Relaxed structures from a DFT study of the etch step *ZrF4 + *O + HF(g) + H2O(g) → *ZrF4-F + *O-H + H2O(g) (HF splitting its H-F bond over ZrF4 and O, with H2O as the proton's relay) on fluorinated monoclinic ZrO2(-111), with 18.0 F per nm²

They can include metastable forms, forms that only their symmetry keeps from distorting, and reference structures, such as a clean host or a free molecule. Many lattices were held, and may come from another functional. Learned potentials proposed many of the starting structures, and made any amorphous part.

A slab (49 F, 3 H, 49 O and 36 Zr atoms), relaxed in r2SCAN+rVV10 with the first 48 atoms held:
137
Lattice="11.9703 0 0 -4.9808 11.1149 0 0 0 27.5" pbc="T T F"
F 9.416 1.998 6.005
F 3.769 5.708 6.004
F -1.879 9.416 6
F 6.556 1.361 6.582
F 0.907 5.067 6.582
F 7.224 8.771 6.582
F 2.499 2.951 6.812
F 8.819 6.657 6.812
F 3.168 10.36 6.813
F -0.054 2.424 6.918
F 6.268 6.127 6.92
F 0.618 9.832 6.919
F 1.662 0.015 7.116
F 7.983 3.722 7.116
F 2.332 7.427 7.116
F 10.669 0.321 7.457
F 5.018 4.027 7.456
F -0.633 7.733 7.457
Zr 9.733 2.516 7.792
Zr 4.082 6.221 7.793
Zr -1.568 9.925 7.79
O 4.276 0.652 7.855
O -1.375 4.358 7.854
O 4.945 8.062 7.856
Zr 6.382 0.217 8.083
Zr 0.73 3.923 8.081
Zr 7.05 7.628 8.082
Zr 3.832 2.529 8.253
Zr -1.818 6.235 8.253
Zr 4.502 9.94 8.254
F 8.421 0.907 8.529
F 2.77 4.612 8.528
F -2.88 8.319 8.529
Zr 0.496 0.382 8.725
Zr 6.815 4.087 8.724
Zr 1.165 7.793 8.724
F 1.828 2.098 8.913
F 8.149 5.802 8.914
F 2.499 9.507 8.915
O 5.924 2.207 8.965
O 0.273 5.912 8.964
O 6.593 9.617 8.966
O -0.662 2.122 9.224
O 5.658 5.827 9.225
O 0.008 9.533 9.225
O 8.57 3.279 9.473
O 2.92 6.984 9.473
O -2.73 10.69 9.473
O 3.854 2.961 10.197
O -1.798 6.683 10.193
O 4.52 10.373 10.222
O 1.006 3.95 10.506
O 7.325 7.66 10.538
O 6.671 0.241 10.554
O 0.224 0.292 10.846
O 6.548 3.988 10.84
O 0.897 7.708 10.842
Zr 5.545 2.022 11.144
Zr -0.093 5.731 11.122
Zr 6.212 9.45 11.184
O 4.246 0.464 11.304
Zr -0.284 2.368 11.319
O -1.408 4.17 11.268
Zr 6.045 6.071 11.33
O 4.926 7.869 11.332
Zr 0.402 9.784 11.359
Zr 8.615 3.545 11.51
O 4.072 5.444 11.548
Zr 2.954 7.247 11.541
Zr -2.69 10.95 11.547
O 9.723 1.739 11.575
O -1.566 9.151 11.586
Zr 2.79 3.886 11.747
Zr 8.462 0.14 11.81
Zr -2.871 7.586 11.75
O 1.775 1.918 12.023
O 8.097 5.603 12.035
O 2.462 9.305 12.075
O 7.33 1.954 12.402
O 1.659 5.666 12.364
O -3.963 9.381 12.394
O 4.484 2.942 12.689
O -1.186 6.608 12.675
O 5.14 10.326 12.763
O -0.237 2.719 13.378
O 6.061 6.278 13.409
O 0.475 10.135 13.415
O 8.98 3.776 13.63
O 3.294 7.407 13.638
O 2.639 0.109 13.669
O 2.402 3.728 13.901
O -3.252 7.373 13.897
F 0.154 0.176 13.991
F 0.792 7.55 13.953
O 3.082 11.09 14.009
Zr 1.513 1.854 14.112
F 6.47 3.787 14.097
Zr 7.821 5.513 14.156
Zr 2.181 9.203 14.188
F -0.084 5.044 14.387
F 6.313 8.661 14.385
F 5.545 1.413 14.472
Zr 7.685 2.002 14.599
Zr -1.197 7.099 14.631
Zr 4.433 3.418 14.701
Zr 1.961 5.762 14.72
Zr -3.631 9.406 14.778
Zr 5.227 10.8 14.843
O 9.746 1.631 14.857
O -1.525 9.007 14.865
Zr -1.389 3.447 15.026
O 4.004 5.327 15.045
Zr 4.938 7.11 15.072
Zr -0.71 10.863 15.13
F 4.058 9.135 15.274
F 3.233 1.885 15.432
F -2.32 5.514 15.429
F 0.344 2.266 15.736
F 6.707 5.984 15.773
F 1.03 9.677 15.786
F 8.272 3.537 15.893
F 2.542 7.348 15.892
F -2.748 10.814 16.025
F 0.029 6.741 16.133
F 6.812 10.257 16.055
F 7.266 1.209 16.312
F 1.725 4.654 16.264
F -3.592 8.175 16.261
F 5.406 3.251 16.35
F 4.561 11.02 16.76
F 4.61 0.268 16.916
F 5.115 7.517 16.911
F -1.379 3.523 16.996
H 9.305 0.966 17.607
H 8.132 2.011 17.768
H 9.628 2.577 17.805
O 9.029 1.836 18.126

A slab (49 F, 3 H, 49 O and 36 Zr atoms), relaxed in r2SCAN+rVV10 with the first 48 atoms held:
137
Lattice="11.9703 0 0 -4.9808 11.1149 0 0 0 27.5" pbc="T T F"
F 9.416 1.998 6.005
F 3.769 5.708 6.004
F -1.879 9.416 6
F 6.556 1.361 6.582
F 0.907 5.067 6.582
F 7.224 8.771 6.582
F 2.499 2.951 6.812
F 8.819 6.657 6.812
F 3.168 10.36 6.813
F -0.054 2.424 6.918
F 6.268 6.127 6.92
F 0.618 9.832 6.919
F 1.662 0.015 7.116
F 7.983 3.722 7.116
F 2.332 7.427 7.116
F 10.669 0.321 7.457
F 5.018 4.027 7.456
F -0.633 7.733 7.457
Zr 9.733 2.516 7.792
Zr 4.082 6.221 7.793
Zr -1.568 9.925 7.79
O 4.276 0.652 7.855
O -1.375 4.358 7.854
O 4.945 8.062 7.856
Zr 6.382 0.217 8.083
Zr 0.73 3.923 8.081
Zr 7.05 7.628 8.082
Zr 3.832 2.529 8.253
Zr -1.818 6.235 8.253
Zr 4.502 9.94 8.254
F 8.421 0.907 8.529
F 2.77 4.612 8.528
F -2.88 8.319 8.529
Zr 0.496 0.382 8.725
Zr 6.815 4.087 8.724
Zr 1.165 7.793 8.724
F 1.828 2.098 8.913
F 8.149 5.802 8.914
F 2.499 9.507 8.915
O 5.924 2.207 8.965
O 0.273 5.912 8.964
O 6.593 9.617 8.966
O -0.662 2.122 9.224
O 5.658 5.827 9.225
O 0.008 9.533 9.225
O 8.57 3.279 9.473
O 2.92 6.984 9.473
O -2.73 10.69 9.473
O 3.852 2.953 10.204
O -1.797 6.679 10.191
O 4.516 10.373 10.219
O 1.006 3.945 10.51
O 7.315 7.661 10.519
O 6.672 0.245 10.56
O 0.223 0.294 10.846
O 6.55 3.987 10.841
O 0.894 7.702 10.84
Zr -0.095 5.721 11.121
Zr 5.55 2.028 11.157
Zr 6.209 9.449 11.17
O 4.252 0.465 11.321
Zr -0.281 2.368 11.334
O -1.411 4.169 11.282
Zr 6.034 6.069 11.307
O 4.92 7.865 11.339
Zr 0.397 9.784 11.353
Zr 8.613 3.54 11.532
O 4.061 5.439 11.521
Zr 2.947 7.23 11.53
Zr -2.692 10.954 11.546
O 9.72 1.738 11.57
O -1.564 9.153 11.578
Zr -2.874 7.595 11.734
Zr 8.456 0.152 11.811
Zr 2.789 3.876 11.76
O 1.787 1.909 12.031
O 8.081 5.623 12.022
O 2.458 9.295 12.06
O 7.328 1.959 12.424
O 1.655 5.652 12.368
O -3.966 9.379 12.369
O 4.509 2.972 12.705
O -1.193 6.619 12.668
O 5.135 10.315 12.75
O -0.224 2.706 13.383
O 6.017 6.233 13.396
O 0.462 10.105 13.425
O 8.954 3.821 13.647
O 3.292 7.378 13.637
O 2.639 0.086 13.676
O 2.398 3.715 13.916
O -3.256 7.392 13.874
F 0.797 7.534 13.937
F 0.167 0.133 13.974
O 3.072 11.062 13.994
Zr 1.495 1.84 14.127
Zr 7.819 5.529 14.124
Zr 2.174 9.193 14.15
F 6.498 3.77 14.253
F -0.12 5.024 14.363
F 6.317 8.621 14.361
F 5.514 1.395 14.472
Zr -1.199 7.071 14.621
Zr 7.693 1.957 14.683
Zr 4.425 3.396 14.73
Zr 1.923 5.733 14.746
O 9.758 1.588 14.78
Zr -3.634 9.392 14.773
Zr 5.23 10.79 14.801
O -1.517 8.978 14.899
Zr 4.92 7.073 15.013
Zr -1.407 3.426 15.108
O 3.99 5.313 15.072
Zr -0.724 10.845 15.131
F 4.068 9.095 15.237
F 3.22 1.857 15.447
F -2.388 5.565 15.434
F 0.296 2.146 15.746
F 6.689 6.033 15.757
F 1.089 9.65 15.807
F 2.563 7.33 15.921
F 8.496 3.376 15.987
F 6.772 10.221 16.046
F -2.775 10.798 16.024
F 0.111 6.701 16.082
F 7.209 1.097 16.296
F 1.746 4.602 16.273
F -3.622 8.172 16.261
F 5.332 3.205 16.408
F 4.472 10.984 16.714
F 4.576 0.165 16.942
F -1.036 3.926 16.89
F 5.021 7.517 16.947
H 3.885 10.078 17.477
H 4.035 8.443 17.673
H 2.565 9.093 17.734
O 3.489 9.229 18

A slab (49 F, 3 H, 49 O and 36 Zr atoms), relaxed in r2SCAN+rVV10 with the first 48 atoms held:
137
Lattice="11.9703 0 0 -4.9808 11.1149 0 0 0 27.5" pbc="T T F"
F 9.416 1.998 6.005
F 3.769 5.708 6.004
F -1.879 9.416 6
F 6.556 1.361 6.582
F 0.907 5.067 6.582
F 7.224 8.771 6.582
F 2.499 2.951 6.812
F 8.819 6.657 6.812
F 3.168 10.36 6.813
F -0.054 2.424 6.918
F 6.268 6.127 6.92
F 0.618 9.832 6.919
F 1.662 0.015 7.116
F 7.983 3.722 7.116
F 2.332 7.427 7.116
F 10.669 0.321 7.457
F 5.018 4.027 7.456
F -0.633 7.733 7.457
Zr 9.733 2.516 7.792
Zr 4.082 6.221 7.793
Zr -1.568 9.925 7.79
O 4.276 0.652 7.855
O -1.375 4.358 7.854
O 4.945 8.062 7.856
Zr 6.382 0.217 8.083
Zr 0.73 3.923 8.081
Zr 7.05 7.628 8.082
Zr 3.832 2.529 8.253
Zr -1.818 6.235 8.253
Zr 4.502 9.94 8.254
F 8.421 0.907 8.529
F 2.77 4.612 8.528
F -2.88 8.319 8.529
Zr 0.496 0.382 8.725
Zr 6.815 4.087 8.724
Zr 1.165 7.793 8.724
F 1.828 2.098 8.913
F 8.149 5.802 8.914
F 2.499 9.507 8.915
O 5.924 2.207 8.965
O 0.273 5.912 8.964
O 6.593 9.617 8.966
O -0.662 2.122 9.224
O 5.658 5.827 9.225
O 0.008 9.533 9.225
O 8.57 3.279 9.473
O 2.92 6.984 9.473
O -2.73 10.69 9.473
O 3.855 2.954 10.197
O -1.798 6.681 10.192
O 4.517 10.379 10.219
O 1.006 3.94 10.5
O 7.315 7.668 10.52
O 6.669 0.24 10.551
O 0.224 0.291 10.846
O 6.546 3.986 10.841
O 0.894 7.702 10.838
Zr 5.566 2.016 11.134
Zr -0.095 5.72 11.117
Zr 6.199 9.451 11.171
O 4.252 0.464 11.324
Zr -0.286 2.363 11.328
O -1.406 4.167 11.27
Zr 6.035 6.074 11.317
O 4.913 7.867 11.321
Zr 0.396 9.776 11.351
Zr 8.609 3.544 11.54
O 4.068 5.435 11.547
Zr 2.946 7.234 11.536
Zr -2.691 10.951 11.542
O 9.724 1.741 11.572
O -1.574 9.151 11.573
Zr 2.772 3.881 11.738
Zr -2.882 7.591 11.735
Zr 8.452 0.162 11.821
O 1.787 1.905 12.034
O 8.073 5.631 12.018
O 2.458 9.296 12.061
O 7.336 1.954 12.412
O 1.657 5.652 12.351
O -3.973 9.377 12.381
O 4.483 2.946 12.675
O -1.183 6.623 12.668
O 5.123 10.316 12.758
O -0.226 2.69 13.386
O 6.039 6.318 13.403
O 0.441 10.057 13.415
O 9.019 3.883 13.622
O 2.629 0.068 13.687
O 3.309 7.393 13.65
O 2.408 3.712 13.896
O -3.243 7.397 13.884
F 0.837 7.508 13.946
F 0.149 0.142 13.957
F 6.507 3.81 13.988
O 3.054 11.069 13.991
Zr 1.503 1.841 14.131
Zr 7.834 5.537 14.137
Zr 2.184 9.204 14.156
F 5.512 1.315 14.357
F -0.099 5.007 14.356
F 6.295 8.661 14.408
Zr 4.478 3.371 14.629
Zr -1.16 7.058 14.614
Zr -3.634 9.402 14.743
O 9.681 1.605 14.812
Zr 7.582 1.965 14.77
Zr 1.948 5.696 14.782
Zr 5.201 10.813 14.807
O -1.536 8.949 14.937
Zr 4.913 7.072 15.032
Zr -1.423 3.418 15.063
O 4.051 5.254 15.055
Zr -0.717 10.805 15.131
F 4.046 9.121 15.3
F 3.27 1.884 15.433
F -2.363 5.592 15.454
F 0.294 2.124 15.739
F 6.672 5.936 15.758
F 1.025 9.582 15.776
F 8.397 3.461 15.932
F 2.719 7.186 15.974
F 6.816 10.295 16.04
F -2.746 10.794 16.035
F 5.761 3.021 16.101
F 0.189 6.658 16.061
F 7.276 0.923 16.303
F 1.769 4.523 16.275
F 8.253 8.219 16.279
F 4.614 11.008 16.789
F 4.627 0.233 16.905
F -1.1 3.867 16.874
F 5.218 7.563 16.939
H 5.176 10.25 17.726
H 5.498 8.653 17.888
H 6.619 9.709 18.249
O 5.669 9.539 18.359

A slab (49 F, 3 H, 49 O and 36 Zr atoms), relaxed in r2SCAN+rVV10 with the first 48 atoms held:
137
Lattice="11.9703 0 0 -4.9808 11.1149 0 0 0 27.5" pbc="T T F"
F 9.416 1.998 6.005
F 3.769 5.708 6.004
F -1.879 9.416 6
F 6.556 1.361 6.582
F 0.907 5.067 6.582
F 7.224 8.771 6.582
F 2.499 2.951 6.812
F 8.819 6.657 6.812
F 3.168 10.36 6.813
F -0.054 2.424 6.918
F 6.268 6.127 6.92
F 0.618 9.832 6.919
F 1.662 0.015 7.116
F 7.983 3.722 7.116
F 2.332 7.427 7.116
F 10.669 0.321 7.457
F 5.018 4.027 7.456
F -0.633 7.733 7.457
Zr 9.733 2.516 7.792
Zr 4.082 6.221 7.793
Zr -1.568 9.925 7.79
O 4.276 0.652 7.855
O -1.375 4.358 7.854
O 4.945 8.062 7.856
Zr 6.382 0.217 8.083
Zr 0.73 3.923 8.081
Zr 7.05 7.628 8.082
Zr 3.832 2.529 8.253
Zr -1.818 6.235 8.253
Zr 4.502 9.94 8.254
F 8.421 0.907 8.529
F 2.77 4.612 8.528
F -2.88 8.319 8.529
Zr 0.496 0.382 8.725
Zr 6.815 4.087 8.724
Zr 1.165 7.793 8.724
F 1.828 2.098 8.913
F 8.149 5.802 8.914
F 2.499 9.507 8.915
O 5.924 2.207 8.965
O 0.273 5.912 8.964
O 6.593 9.617 8.966
O -0.662 2.122 9.224
O 5.658 5.827 9.225
O 0.008 9.533 9.225
O 8.57 3.279 9.473
O 2.92 6.984 9.473
O -2.73 10.69 9.473
O 3.855 2.957 10.195
O -1.8 6.682 10.194
O 4.518 10.378 10.219
O 6.668 0.241 10.548
O 1.005 3.944 10.497
O 7.316 7.666 10.526
O 0.223 0.289 10.845
O 6.545 3.986 10.84
O 0.894 7.703 10.84
Zr 5.563 2.015 11.132
Zr -0.097 5.725 11.118
Zr 6.202 9.448 11.172
O 4.249 0.463 11.318
Zr -0.289 2.363 11.318
O -1.405 4.167 11.264
Zr 6.037 6.074 11.334
O 4.916 7.868 11.329
Zr 0.395 9.776 11.35
Zr 8.606 3.546 11.529
Zr 2.949 7.239 11.544
Zr -2.691 10.945 11.542
O 9.725 1.742 11.57
O 4.069 5.438 11.557
O -1.576 9.148 11.572
Zr 2.772 3.885 11.732
Zr -2.883 7.585 11.746
Zr 8.451 0.161 11.816
O 1.777 1.908 12.026
O 8.078 5.623 12.022
O 2.457 9.302 12.058
O 7.336 1.954 12.405
O 1.654 5.656 12.355
O -3.973 9.373 12.391
O 4.476 2.942 12.668
O -1.182 6.62 12.675
O 5.124 10.322 12.757
O -0.235 2.691 13.387
O 6.059 6.323 13.417
O 0.436 10.058 13.41
O 9.038 3.878 13.606
O 2.638 0.083 13.679
O 3.288 7.403 13.659
O 2.406 3.713 13.885
O -3.243 7.382 13.9
F 0.146 0.154 13.958
F 6.506 3.801 13.964
F 0.823 7.509 13.965
O 3.053 11.075 13.985
Zr 1.517 1.837 14.115
Zr 7.823 5.532 14.155
Zr 2.178 9.203 14.157
F 5.51 1.314 14.348
F -0.091 5.008 14.371
F 6.277 8.686 14.412
Zr 4.477 3.384 14.621
Zr -1.171 7.068 14.625
O 9.693 1.609 14.821
Zr 7.572 1.959 14.753
Zr 1.96 5.707 14.763
Zr -3.651 9.401 14.774
Zr 5.195 10.788 14.803
O -1.549 8.961 14.937
Zr -1.434 3.421 14.997
O 4.041 5.257 15.053
Zr 4.916 7.089 15.103
Zr -0.719 10.81 15.125
F 4.013 9.147 15.316
F 3.266 1.897 15.427
F -2.323 5.547 15.469
F 0.329 2.152 15.744
F 6.673 5.903 15.775
F 1.013 9.594 15.774
F 8.342 3.494 15.883
F 2.7 7.183 15.982
F -2.76 10.82 16.031
F 5.752 3.02 16.09
F 0.144 6.67 16.087
F 6.803 10.331 16.052
F 7.274 0.937 16.3
F 1.733 4.535 16.263
F 8.263 8.197 16.269
F 4.603 11.053 16.799
F 4.618 0.255 16.897
F 5.233 7.598 16.9
F -1.271 3.563 16.961
H 10.285 0.647 17.556
H 10.894 2.239 17.788
H -0.106 1.001 18.001
O 10.956 1.305 18.151

A slab (49 F, 3 H, 49 O and 36 Zr atoms), relaxed in r2SCAN+rVV10 with the first 48 atoms held:
137
Lattice="11.9703 0 0 -4.9808 11.1149 0 0 0 27.5" pbc="T T F"
F 9.416 1.998 6.005
F 3.769 5.708 6.004
F -1.879 9.416 6
F 6.556 1.361 6.582
F 0.907 5.067 6.582
F 7.224 8.771 6.582
F 2.499 2.951 6.812
F 8.819 6.657 6.812
F 3.168 10.36 6.813
F -0.054 2.424 6.918
F 6.268 6.127 6.92
F 0.618 9.832 6.919
F 1.662 0.015 7.116
F 7.983 3.722 7.116
F 2.332 7.427 7.116
F 10.669 0.321 7.457
F 5.018 4.027 7.456
F -0.633 7.733 7.457
Zr 9.733 2.516 7.792
Zr 4.082 6.221 7.793
Zr -1.568 9.925 7.79
O 4.276 0.652 7.855
O -1.375 4.358 7.854
O 4.945 8.062 7.856
Zr 6.382 0.217 8.083
Zr 0.73 3.923 8.081
Zr 7.05 7.628 8.082
Zr 3.832 2.529 8.253
Zr -1.818 6.235 8.253
Zr 4.502 9.94 8.254
F 8.421 0.907 8.529
F 2.77 4.612 8.528
F -2.88 8.319 8.529
Zr 0.496 0.382 8.725
Zr 6.815 4.087 8.724
Zr 1.165 7.793 8.724
F 1.828 2.098 8.913
F 8.149 5.802 8.914
F 2.499 9.507 8.915
O 5.924 2.207 8.965
O 0.273 5.912 8.964
O 6.593 9.617 8.966
O -0.662 2.122 9.224
O 5.658 5.827 9.225
O 0.008 9.533 9.225
O 8.57 3.279 9.473
O 2.92 6.984 9.473
O -2.73 10.69 9.473
O 3.85 2.98 10.187
O -1.805 6.672 10.198
O 4.516 10.38 10.228
O 6.636 0.19 10.501
O 1.026 3.928 10.502
O 7.326 7.681 10.539
O 0.245 0.293 10.839
O 6.531 4.024 10.825
O 0.891 7.696 10.832
Zr 5.586 2.006 11.103
Zr -0.087 5.706 11.107
Zr 6.193 9.471 11.188
O 4.237 0.452 11.292
Zr -0.299 2.348 11.328
O -1.369 4.146 11.283
Zr 6.052 6.082 11.335
O 4.903 7.885 11.315
Zr 0.386 9.773 11.315
Zr 2.954 7.228 11.532
Zr -2.682 10.952 11.533
O 9.735 1.743 11.558
Zr 8.591 3.542 11.556
O 4.097 5.43 11.619
O -1.579 9.146 11.592
Zr 2.783 3.865 11.733
Zr 8.431 0.204 11.819
Zr -2.892 7.569 11.751
O 8.069 5.636 12.042
O 2.433 9.288 12.046
O 1.76 1.918 12.082
O 7.343 1.974 12.167
O 1.671 5.638 12.35
O -3.968 9.402 12.425
O 4.445 2.838 12.665
O -1.169 6.601 12.653
O 5.252 10.439 12.774
O 6.138 6.53 13.407
O 0.451 10.198 13.417
O -0.349 2.393 13.469
O 9.163 3.99 13.587
O 2.637 0.06 13.716
O 3.324 7.414 13.653
F 6.405 4.014 13.828
O 2.44 3.702 13.933
O -3.196 7.395 13.931
F 0.849 7.53 13.894
O 3.084 11.018 13.926
Zr 2.217 9.217 14.119
Zr 1.505 1.844 14.167
Zr 7.857 5.48 14.197
F -0.05 4.936 14.368
F 5.827 1.502 14.488
F 0.246 0.07 14.595
Zr 4.555 3.404 14.562
Zr -1.12 7.018 14.585
F 6.364 8.843 14.629
Zr -3.479 9.394 14.697
Zr 2 5.71 14.767
Zr 5.041 10.927 14.809
O -1.415 8.95 14.862
O 4.115 5.309 14.977
Zr 4.998 7.144 14.994
Zr -1.502 3.362 15.062
Zr -0.589 10.848 15.06
O 9.409 1.664 15.312
F 4.038 9.132 15.283
F 3.431 1.824 15.379
F -2.341 5.623 15.509
F 0.44 2.424 15.79
F 8.04 3.713 15.784
F 6.69 6.052 15.789
F 0.991 9.494 15.766
F 0.242 6.643 16.033
F 2.695 7.245 15.994
F -2.443 10.744 16.127
Zr 7.335 1.79 16.176
F 5.657 3.166 16.291
F 1.922 4.635 16.334
F -3.732 8.478 16.35
F 5.471 0.592 16.64
F 5.739 10.554 16.573
F 3.066 11.037 16.576
F -1.401 3.762 16.918
F 5.15 7.6 16.974
H 4.276 8.39 17.605
H 3.384 9.819 17.59
H 2.671 8.415 17.697
F 7.538 2.12 17.996
O 3.442 8.92 18.019

A slab (49 F, 1 H, 48 O and 36 Zr atoms), relaxed in r2SCAN+rVV10 with the first 48 atoms held:
134
Lattice="11.9703 0 0 -4.9808 11.1149 0 0 0 27.5" pbc="T T F"
F 9.416 1.998 6.005
F 3.769 5.708 6.004
F -1.879 9.416 6
F 6.556 1.361 6.582
F 0.907 5.067 6.582
F 7.224 8.771 6.582
F 2.499 2.951 6.812
F 8.819 6.657 6.812
F 3.168 10.36 6.813
F -0.054 2.424 6.918
F 6.268 6.127 6.92
F 0.618 9.832 6.919
F 1.662 0.015 7.116
F 7.983 3.722 7.116
F 2.332 7.427 7.116
F 10.669 0.321 7.457
F 5.018 4.027 7.456
F -0.633 7.733 7.457
Zr 9.733 2.516 7.792
Zr 4.082 6.221 7.793
Zr -1.568 9.925 7.79
O 4.276 0.652 7.855
O -1.375 4.358 7.854
O 4.945 8.062 7.856
Zr 6.382 0.217 8.083
Zr 0.73 3.923 8.081
Zr 7.05 7.628 8.082
Zr 3.832 2.529 8.253
Zr -1.818 6.235 8.253
Zr 4.502 9.94 8.254
F 8.421 0.907 8.529
F 2.77 4.612 8.528
F -2.88 8.319 8.529
Zr 0.496 0.382 8.725
Zr 6.815 4.087 8.724
Zr 1.165 7.793 8.724
F 1.828 2.098 8.913
F 8.149 5.802 8.914
F 2.499 9.507 8.915
O 5.924 2.207 8.965
O 0.273 5.912 8.964
O 6.593 9.617 8.966
O -0.662 2.122 9.224
O 5.658 5.827 9.225
O 0.008 9.533 9.225
O 8.57 3.279 9.473
O 2.92 6.984 9.473
O -2.73 10.69 9.473
O 3.839 2.975 10.206
O -1.788 6.678 10.196
O 4.547 10.401 10.216
O 6.645 0.264 10.526
O 1.012 3.934 10.541
O 7.352 7.65 10.485
O 0.227 0.268 10.809
O 6.541 4.004 10.84
O 0.891 7.695 10.842
Zr -0.08 5.701 11.118
Zr 6.293 9.398 11.076
Zr 5.516 2.051 11.152
O -1.422 4.152 11.231
O 4.928 7.862 11.188
O 4.225 0.466 11.329
Zr 6.024 6.072 11.339
Zr -0.304 2.338 11.387
Zr 0.377 9.786 11.361
Zr 8.607 3.565 11.528
Zr 2.946 7.241 11.53
O 9.714 1.701 11.639
O 4.077 5.446 11.591
O -1.568 9.151 11.621
Zr -2.71 10.954 11.566
Zr 8.378 0.165 11.725
Zr -2.862 7.567 11.748
Zr 2.764 3.871 11.801
O 8.084 5.625 12.039
O 2.434 9.341 12.004
O 1.768 1.893 12.065
O 7.3 1.989 12.376
O 1.69 5.673 12.39
O -3.99 9.348 12.364
O 4.461 2.942 12.703
O -1.155 6.591 12.663
O 5.05 9.936 12.775
H 4.597 9.069 12.875
F 11.712 0.496 13.328
O -0.231 2.91 13.378
O 6.124 6.494 13.407
O 0.538 10.23 13.413
O 3.499 7.674 13.544
O 8.948 3.826 13.626
O 2.493 0.015 13.748
O 8.174 0.044 13.885
O -3.189 7.401 13.901
F 0.916 7.574 13.896
O 2.354 3.684 13.963
F 6.423 3.867 14.101
Zr 1.344 1.794 14.153
Zr 7.81 5.557 14.178
Zr 2.236 9.29 14.16
F -0.065 5.085 14.431
F 5.563 1.475 14.484
Zr 7.698 2.056 14.619
Zr -1.097 7.079 14.596
Zr 4.377 3.4 14.716
O -1.361 8.98 14.749
Zr 1.955 5.709 14.817
F 6.404 8.887 14.752
Zr -3.425 9.388 14.778
O 9.753 1.705 14.94
O 4.027 5.372 14.885
Zr 5.302 10.917 14.86
Zr -1.43 3.536 15.138
Zr 4.933 7.185 15.119
Zr -0.607 10.885 15.2
F 4.036 9.296 15.343
F 3.189 1.792 15.39
F -2.337 5.614 15.422
F -4.55 11.093 15.429
F 0.339 2.475 15.779
F 6.682 6.04 15.781
F 2.717 7.338 15.818
F 1.073 9.631 15.788
F 8.271 3.611 15.885
F 0.254 6.752 16.062
F 7.436 1.04 16.199
F -2.367 10.544 16.238
F -3.512 8.253 16.324
F 5.351 3.284 16.358
F 1.882 4.638 16.372
F 5.313 10.856 16.739
F 4.879 0.427 16.885
F -1.227 3.958 16.967
F 5.084 7.542 16.964
